Relaxed surfaces of RhO2 (P42/mnm)

Miller indices refer to the conventional cell with roughly a = 4.5 Å, c = 3.1 Å. A slab's termination, or an adsorbate's site, needn't be the most stable one. Unless it was free, the lattice is the bulk crystal's, which may come from another functional.

A (110) slab (12 O and 6 Rh atoms), relaxed in RPBE:
18
Lattice="3.1247 0 0 0 6.4632 0 0 0 23.3008" pbc="T T F"
O 0 0 7.181
O 1.562 2.006 8.29
O 1.562 4.457 8.29
Rh 1.562 0 8.376
Rh 0 3.232 8.471
O 0 0 9.654
O 0 3.232 10.392
Rh 0 0 11.65
O 1.562 1.252 11.65
Rh 1.562 3.232 11.65
O 1.562 5.211 11.65
O 0 3.232 12.908
O 0 0 13.646
Rh 0 3.232 14.83
Rh 1.562 0 14.925
O 1.562 2.006 15.011
O 1.562 4.457 15.011
O 0 0 16.12

A (110) slab with O added as an adsorbate (25 O and 12 Rh atoms), relaxed in RPBE with the first 22 atoms held:
37
Lattice="6.2495 0 0 0 6.4632 0 0 0 23.3008" pbc="T T F"
O 0 0 5.931
O 3.125 0 5.931
O 1.562 2.006 7.04
O 4.687 2.006 7.04
O 1.562 4.457 7.04
O 4.687 4.457 7.04
Rh 1.562 0 7.126
Rh 4.687 0 7.126
Rh 0 3.232 7.221
Rh 3.125 3.232 7.221
O 0 0 8.404
O 3.125 0 8.404
O 0 3.232 9.142
O 3.125 3.232 9.142
Rh 0 0 10.4
Rh 3.125 0 10.4
O 1.562 1.252 10.4
O 4.687 1.252 10.4
Rh 1.562 3.232 10.4
Rh 4.687 3.232 10.4
O 1.562 5.211 10.4
O 4.687 5.211 10.4
O 3.125 3.375 11.635
O 0 3.309 11.669
O 3.125 6.179 12.364
O 0 6.361 12.419
O 1.624 1.912 13.437
O 4.625 1.912 13.436
Rh 3.125 3.186 13.537
Rh 0 3.085 13.652
Rh 1.605 6.427 13.654
Rh 4.645 6.427 13.654
O 1.542 4.377 13.913
O 4.708 4.377 13.913
O 3.125 0.054 14.847
O 0 0.494 14.999
O -0.001 1.808 15.389

A (110) slab with O added as an adsorbate (25 O and 12 Rh atoms), relaxed in RPBE with the first 22 atoms held:
37
Lattice="6.2495 0 0 0 6.4632 0 0 0 23.3008" pbc="T T F"
O 0 0 5.931
O 3.125 0 5.931
O 1.562 2.006 7.04
O 4.687 2.006 7.04
O 1.562 4.457 7.04
O 4.687 4.457 7.04
Rh 1.562 0 7.126
Rh 4.687 0 7.126
Rh 0 3.232 7.221
Rh 3.125 3.232 7.221
O 0 0 8.404
O 3.125 0 8.404
O 0 3.232 9.142
O 3.125 3.232 9.142
Rh 0 0 10.4
Rh 3.125 0 10.4
O 1.562 1.252 10.4
O 4.687 1.252 10.4
Rh 1.562 3.232 10.4
Rh 4.687 3.232 10.4
O 1.562 5.211 10.4
O 4.687 5.211 10.4
O 3.125 3.241 11.632
O 0 3.23 11.678
O 0 0.005 12.374
O 3.125 0.004 12.38
Rh 3.125 3.231 13.538
Rh 1.561 0 13.644
Rh 4.689 0 13.644
O 1.571 1.996 13.667
O 4.679 1.996 13.667
O 1.567 4.466 13.653
O 4.682 4.466 13.653
Rh 0 3.232 13.793
O 0 6.459 14.835
O 3.125 6.458 14.84
O 0 3.232 15.551

A (110) slab (24 O and 12 Rh atoms), relaxed in RPBE with the first 22 atoms held:
36
Lattice="6.2495 0 0 0 6.4632 0 0 0 23.3008" pbc="T T F"
O 0 0 5.931
O 3.125 0 5.931
O 1.562 2.006 7.04
O 4.687 2.006 7.04
O 1.562 4.457 7.04
O 4.687 4.457 7.04
Rh 1.562 0 7.126
Rh 4.687 0 7.126
Rh 0 3.232 7.221
Rh 3.125 3.232 7.221
O 0 0 8.404
O 3.125 0 8.404
O 0 3.232 9.142
O 3.125 3.232 9.142
Rh 0 0 10.4
Rh 3.125 0 10.4
O 1.562 1.252 10.4
O 4.687 1.252 10.4
Rh 1.562 3.232 10.4
Rh 4.687 3.232 10.4
O 1.562 5.211 10.4
O 4.687 5.211 10.4
O 0 3.231 11.659
O 3.125 3.236 11.66
O 0 0.001 12.396
O 3.125 0 12.396
Rh 0 3.229 13.582
Rh 3.125 3.229 13.584
Rh 1.563 6.459 13.675
Rh 4.687 6.46 13.675
O 1.563 2.003 13.761
O 4.687 2.003 13.76
O 1.562 4.454 13.763
O 4.687 4.454 13.763
O 0 6.458 14.871
O 3.125 6.461 14.87

A (110) slab with Cl added as an adsorbate (1 Cl, 24 O and 12 Rh atoms), relaxed in RPBE with the first 22 atoms held:
37
Lattice="6.2495 0 0 0 6.4632 0 0 0 23.3008" pbc="T T F"
O 0 0 5.931
O 3.125 0 5.931
O 1.562 2.006 7.04
O 4.687 2.006 7.04
O 1.562 4.457 7.04
O 4.687 4.457 7.04
Rh 1.562 0 7.126
Rh 4.687 0 7.126
Rh 0 3.232 7.221
Rh 3.125 3.232 7.221
O 0 0 8.404
O 3.125 0 8.404
O 0 3.232 9.142
O 3.125 3.232 9.142
Rh 0 0 10.4
Rh 3.125 0 10.4
O 1.562 1.252 10.4
O 4.687 1.252 10.4
Rh 1.562 3.232 10.4
Rh 4.687 3.232 10.4
O 1.562 5.211 10.4
O 4.687 5.211 10.4
O 3.125 3.232 11.637
O 0 3.231 11.659
O 0 0.001 12.385
O 3.125 0.001 12.387
Rh 3.125 3.232 13.552
Rh 1.564 0.001 13.662
Rh 4.686 0.001 13.662
O 1.577 1.994 13.678
O 4.673 1.994 13.678
Rh 0 3.232 13.695
O 1.577 4.471 13.676
O 4.673 4.471 13.676
O 0 0.001 14.848
O 3.125 0 14.857
Cl 6.248 3.234 15.99

A (110) slab with Cl added as an adsorbate (1 Cl, 24 O and 12 Rh atoms), relaxed in RPBE with the first 22 atoms held:
37
Lattice="6.2495 0 0 0 6.4632 0 0 0 23.3008" pbc="T T F"
O 0 0 5.931
O 3.125 0 5.931
O 1.562 2.006 7.04
O 4.687 2.006 7.04
O 1.562 4.457 7.04
O 4.687 4.457 7.04
Rh 1.562 0 7.126
Rh 4.687 0 7.126
Rh 0 3.232 7.221
Rh 3.125 3.232 7.221
O 0 0 8.404
O 3.125 0 8.404
O 0 3.232 9.142
O 3.125 3.232 9.142
Rh 0 0 10.4
Rh 3.125 0 10.4
O 1.562 1.252 10.4
O 4.687 1.252 10.4
Rh 1.562 3.232 10.4
Rh 4.687 3.232 10.4
O 1.562 5.211 10.4
O 4.687 5.211 10.4
O 0 3.232 11.66
O 3.125 3.232 11.664
O 0 0 12.426
O 3.125 0 12.39
Rh 0 3.232 13.584
Rh 3.125 3.232 13.591
Rh 1.613 0 13.675
Rh 4.636 0 13.675
O 1.568 2.001 13.789
O 4.681 2.001 13.789
O 1.568 4.462 13.789
O 4.681 4.462 13.789
O 3.125 0 14.886
O 0 0 14.959
Cl 0 0 16.661
